Relaxed surfaces of CdO3Na4 (P21/c)

Miller indices refer to the conventional cell with roughly a = 7.7 Å, b = 5.4 Å, c = 12.1 Å, beta = 108.4°. A slab's termination, or an adsorbate's site, needn't be the most stable one. Unless it was free, the lattice is the bulk crystal's, which may come from another functional.

A (21-1) slab (16 Cd, 64 Na and 48 O atoms), relaxed in r2SCAN+rVV10:
128
Lattice="12.9962 0 0 -6.253 11.3912 0 0 0 26.2778" pbc="T T F"
Na 3.907 10.132 7.329
Na 10.221 2.368 7.36
Na 6.946 0.969 7.509
Na 4.013 6.688 7.548
Na 3.942 3.079 7.703
Na -2.732 6.586 7.906
Na 0.654 0.553 7.997
Na -1.159 4.409 8.104
Cd 7.391 4.863 8.078
Na -2.621 10.621 8.143
O 9.033 0.575 8.156
O 9.431 4.421 8.197
O -0.701 2.284 8.32
Cd 7.374 8.542 8.328
O 2.748 8.418 8.402
O -0.504 6.437 8.478
O 6.202 6.647 8.478
O -3.522 8.58 8.509
O 5.949 10.102 8.466
O 2.861 1.26 8.644
O 6.176 3.098 8.569
O 2.989 4.887 8.586
O -0.366 10.729 8.747
Na 1.468 3.101 8.913
Na -0.916 8.546 8.893
Cd 1.597 6.548 9.072
Na 10.988 0.608 9.265
Cd 1.744 10.241 9.259
Na 5.059 1.302 9.388
Na 8.399 2.411 9.523
Na 4.99 4.968 9.498
Na 4.54 8.646 9.648
Na -0.703 2.704 10.504
Na 9.382 4.952 10.509
Na -0.707 6.239 10.668
Na 6.47 10.497 10.68
Cd -3.453 8.622 10.786
Cd 2.677 0.982 10.881
Na 6.437 6.904 10.853
Na 2.845 4.434 11.019
Na -0.778 10.492 11.046
Na 5.956 3.113 11.231
O 1.579 6.263 11.397
O -1.385 8.328 11.363
O 11.219 0.847 11.517
O 1.404 2.679 11.485
O 1.845 10.287 11.506
O 4.88 1.193 11.613
O -1.743 4.464 11.577
O -4.496 10.482 11.573
O 8.179 3.05 11.745
O 5.191 5.13 11.742
O 5.295 8.708 11.747
O 8.49 6.909 11.768
Na 0.837 8.302 11.806
Na 7.481 0.944 12.112
Na 3.796 6.935 12.118
Cd 3.981 10.422 12.314
Cd 10.268 2.714 12.469
Na 0.272 4.46 12.459
Na 7.472 5.066 12.497
Na 7.394 8.779 12.629
Na 0.1 1.126 12.672
Na -2.454 6.39 12.694
Na 2.178 2.723 13.605
Na 1.627 6.461 13.649
Na -1.521 8.85 13.583
Cd 5.006 1.135 13.809
Na 1.55 10.174 13.781
Na -4.247 10.78 13.819
Cd 5.04 4.819 13.964
Na 7.793 2.905 14.166
Na 5.226 8.305 14.16
O 7.095 0.799 14.532
O 3.726 6.532 14.531
Na 8.184 6.939 14.472
O 0.531 8.332 14.51
O 3.83 10.111 14.535
O 10.394 2.657 14.665
O 0.52 4.758 14.705
O -2.232 10.776 14.7
O 0.874 1.171 14.793
O 4.055 3.003 14.761
O 7.176 4.953 14.772
O -2.59 6.912 14.914
O 7.442 8.978 14.881
Na 9.318 0.736 15.047
Na 9.799 4.748 15.231
Na 6.176 10.807 15.259
Cd -0.399 2.867 15.396
Na 2.584 8.336 15.425
Cd -0.522 6.619 15.492
Na 2.551 4.743 15.598
Na -3.268 9.001 15.61
Na 2.981 1.145 15.774
Na -0.361 10.288 15.769
Na 4.481 6.594 16.63
Na 6.875 1.438 16.755
Na 4.031 10.273 16.78
Na 10.215 2.547 16.89
Na 4.286 3.241 17.013
Cd 7.278 4.999 17.019
Cd 7.424 8.693 17.206
Na 0.81 0.748 17.365
Na -3.059 6.695 17.385
O 9.387 4.512 17.53
O -0.583 2.589 17.634
O 9.098 0.751 17.708
O 6.032 10.353 17.692
O 3.072 5.138 17.812
O -0.453 6.66 17.769
O 2.819 8.594 17.8
O -3.472 8.804 17.8
O 6.273 6.823 17.876
O 2.979 1.565 17.958
Cd 1.647 6.698 17.95
O 6.241 3.274 18.122
Na -1.354 4.62 18.135
O -0.41 10.82 18.081
Cd 1.63 10.377 18.2
Na -2.816 10.831 18.174
Na 1.623 3.296 18.28
Na -1.243 8.654 18.372
Na 11.332 0.771 18.575
Na 5.008 8.553 18.73
Na 8.328 2.88 18.768
Na 5.053 1.481 18.918
Na 5.114 5.109 18.949

A (001) slab (4 Cd, 16 Na and 12 O atoms), relaxed in r2SCAN+rVV10:
32
Lattice="5.4409 0 0 0 7.5378 0 0 0 24.5515" pbc="T T F"
Na 4.459 0.012 7.423
Na 1.886 7.523 7.564
O 3.134 1.788 7.768
O 3.144 5.772 7.803
Cd 3.717 3.784 7.874
Na 1.27 2.196 9.015
Na 1.295 5.403 9.237
O 0.354 0.057 9.255
O 5.166 3.753 9.608
Na 4.137 1.552 9.851
Na 4.117 6.06 9.868
Cd 1.324 0.103 11.292
Na 3.679 3.844 11.32
O 2.276 5.613 11.325
O 2.584 1.888 11.491
Na 0.985 3.51 11.507
Na 3.705 5.913 13.044
O 5.304 7.536 13.061
O 4.996 3.81 13.226
Na 0.958 5.579 13.231
Cd 4.045 1.782 13.259
Na 1.417 0.334 14.7
Na 1.397 3.364 14.683
O 2.445 5.671 14.943
O 3.074 1.828 15.296
Na 4.015 4.02 15.314
Na 3.991 7.228 15.537
O 0.423 3.652 16.748
Cd 0.996 5.64 16.678
O 0.413 0.098 16.784
Na 4.607 1.901 16.988
Na 1.738 1.874 17.129

A (012) slab (12 Cd, 48 Na and 36 O atoms), relaxed in r2SCAN+rVV10:
96
Lattice="7.5378 0 0 -3.7717 15.604 0 0 0 26.513" pbc="T T F"
Na 3.851 12.572 7.15
O 3.812 14.788 7.598
Na 1.988 9.503 7.809
Na 0.083 6.518 8.097
Na 1.81 14.04 8.138
Na -1.734 14.16 8.174
O 2.015 11.718 8.294
Na 3.586 6.395 8.394
O -1.892 12.017 8.38
Na 5.687 3.562 8.571
O 0.037 8.763 8.728
O 5.683 5.776 9.013
Cd -0.057 11.099 8.951
O 3.621 8.504 9.102
Na 4.024 10.71 9.143
Cd 0.006 0.247 9.428
Cd 1.855 3.459 9.459
O 1.736 5.611 9.536
Cd -1.82 8.01 9.586
Na 3.444 0.74 9.702
O -0.059 2.585 9.782
O 3.849 2.915 9.888
Na 1.583 7.888 10.077
O 1.68 15.216 10.161
Na 2.214 12.545 10.432
Na -0.346 5.143 10.532
Na -2.2 12.733 10.539
O -1.934 15.049 10.537
Na 4.321 5.068 10.724
Na 5.605 1.849 10.755
O 0.013 11.812 11.154
Na 0.049 14.06 11.197
Na 3.674 9.003 11.324
O 3.848 11.261 11.447
Na 1.97 5.787 11.892
O -1.892 8.095 11.924
Na -1.533 10.324 11.863
Na 0.272 2.644 12.09
Na 1.597 10.466 12.099
Na 3.495 2.723 12.255
O 1.907 8.042 12.31
Na 2.138 15.281 12.414
O 0.01 5.015 12.753
Cd -1.999 15.286 12.786
O 5.718 1.99 12.992
O 3.733 4.833 13.001
Cd -0.121 7.373 13.006
Na 4.02 7.054 13.157
Na -0.254 12.344 13.356
O 1.82 1.804 13.521
Cd 3.888 12.025 13.507
O 0.033 14.566 13.512
Cd 5.765 4.112 13.727
O 3.756 14.383 13.76
Na 1.628 4.118 14.099
O 1.859 11.356 14.204
Na 4.043 1.071 14.258
Na -0.272 1.15 14.423
Na 2.169 8.933 14.414
O -1.879 11.304 14.589
Na 1.796 13.611 14.621
Na 5.299 9.074 14.65
O -0.082 8.137 15.066
Na 0.092 10.395 15.189
Na 3.717 5.338 15.316
O 3.753 7.586 15.359
Na 1.933 1.946 15.758
Na -0.555 14.331 15.789
O 5.7 4.349 15.976
Na -1.571 6.665 15.974
Na -3.426 14.256 15.981
Na 1.552 6.854 16.081
O 2.086 4.183 16.352
Na 2.183 11.511 16.436
O 3.689 0.88 16.625
O 0.059 1.21 16.731
Na 4.094 3.054 16.811
Cd -1.951 11.389 16.927
O 2.03 13.788 16.977
Cd 5.683 0.336 17.054
Cd -0.006 3.547 17.085
Na -0.258 8.689 17.37
O 0.145 10.895 17.411
O -1.917 13.622 17.5
Cd 3.823 8.299 17.562
O 3.73 10.635 17.785
Na 1.851 0.232 17.942
O 5.659 7.382 18.133
Na 0.18 13.003 18.119
O 1.751 7.68 18.219
Na 5.5 5.238 18.339
Na 1.957 5.358 18.375
Na 3.683 12.881 18.416
Na 1.778 9.895 18.704
O -0.046 4.61 18.915
Na -0.085 6.826 19.363

A (111) slab (12 Cd, 48 Na and 36 O atoms), relaxed in r2SCAN+rVV10 with the first 32 atoms held:
96
Lattice="9.2964 0 0 0.1262 12.9956 0 0 0 24.934" pbc="T T F"
Na 6.846 8.078 11.207
Na 5.583 10.773 11.207
O 6.684 12.722 11.234
O 0.281 1.668 11.289
Na 9.146 12.421 11.272
O 3.347 10.48 11.437
Na 2.629 1.283 11.51
Cd 3.853 6.013 11.548
Cd 0.873 3.775 11.623
Na 2.188 8.569 11.553
O 3.086 3.843 11.673
O 9.313 7.935 11.679
Na 7.32 1.811 11.794
Na 5.334 3.617 11.83
Na 8.315 5.907 11.787
O 6.071 5.837 11.889
O 6.536 9.406 13.045
Na 5.161 0.436 13.14
Na 4.292 9.335 13.147
Na 7.273 11.625 13.104
O 3.294 7.307 13.255
O 0.225 11.4 13.261
Cd 2.437 11.467 13.311
Na 0.556 0.964 13.424
Na 1.123 6.674 13.381
Cd 8.754 9.229 13.386
O 9.26 4.762 13.497
O 2.904 0.579 13.645
O 5.923 2.52 13.7
Na 3.461 2.822 13.662
Na 7.024 4.47 13.727
Na 5.761 7.165 13.727
Na 8.133 0.898 6.829
Na 2.55 1.849 7.222
Na 4.624 11.78 7.405
Na 0.853 10.286 7.526
O 6.162 0.298 7.622
O 0.369 2.217 7.599
Na 5.609 2.674 7.599
O 3.574 3.827 7.683
Na 8.549 5.745 7.71
Na 2.318 8.088 7.746
O 3.1 10.197 7.895
O 6.385 6.223 7.971
O 0.079 8.028 8.008
Cd 7.227 8.173 8.15
Cd 4.347 5.677 8.268
Na 1.411 4.031 8.366
Na 7.425 11.712 8.996
Na 0.902 0.783 9.199
O 0.381 11.582 9.279
O 3.211 0.638 9.353
Na 8.355 2.712 9.394
Na 4.376 9.023 9.351
O 6.583 9.622 9.514
O 3.207 7.015 9.614
Cd 2.581 11.461 9.63
Cd 5.428 0.694 9.669
Na 3.757 2.987 9.709
Na 6.779 4.978 9.848
O 6.085 2.823 9.892
O 9.145 4.84 9.879
Na 0.891 6.81 9.851
Na 8.982 9.549 10.051
Na 3.625 5.693 14.883
O 6.521 12.419 15.042
Na 2.42 8.433 15.083
Na 5.828 10.265 15.086
O 3.462 10.402 15.055
Na 8.85 12.256 15.225
Cd 7.053 1.553 15.265
Cd 0.729 3.782 15.304
O 0.103 8.227 15.32
O 6.024 5.621 15.42
Na 4.252 12.531 15.54
O 9.269 1.609 15.581
Na 8.231 6.22 15.583
Na 2.282 1.464 15.735
O 2.929 3.661 15.655
Na 5.182 3.531 15.938
Na 1.899 11.212 16.568
Cd 8.259 9.566 16.666
Cd 5.38 7.07 16.784
O 3.231 7.215 16.926
O 0.211 5.046 17.039
O 6.222 9.02 16.963
Na 0.993 7.154 17.188
Na 4.058 9.498 17.224
O 2.816 0.03 17.335
O 6.319 1.949 17.312
O 9.033 11.415 17.251
Na 6.997 12.569 17.335
Na 2.458 4.957 17.408
Na 7.983 3.462 17.529
Na 0.634 0.398 17.712
Na 4.347 1.349 18.105
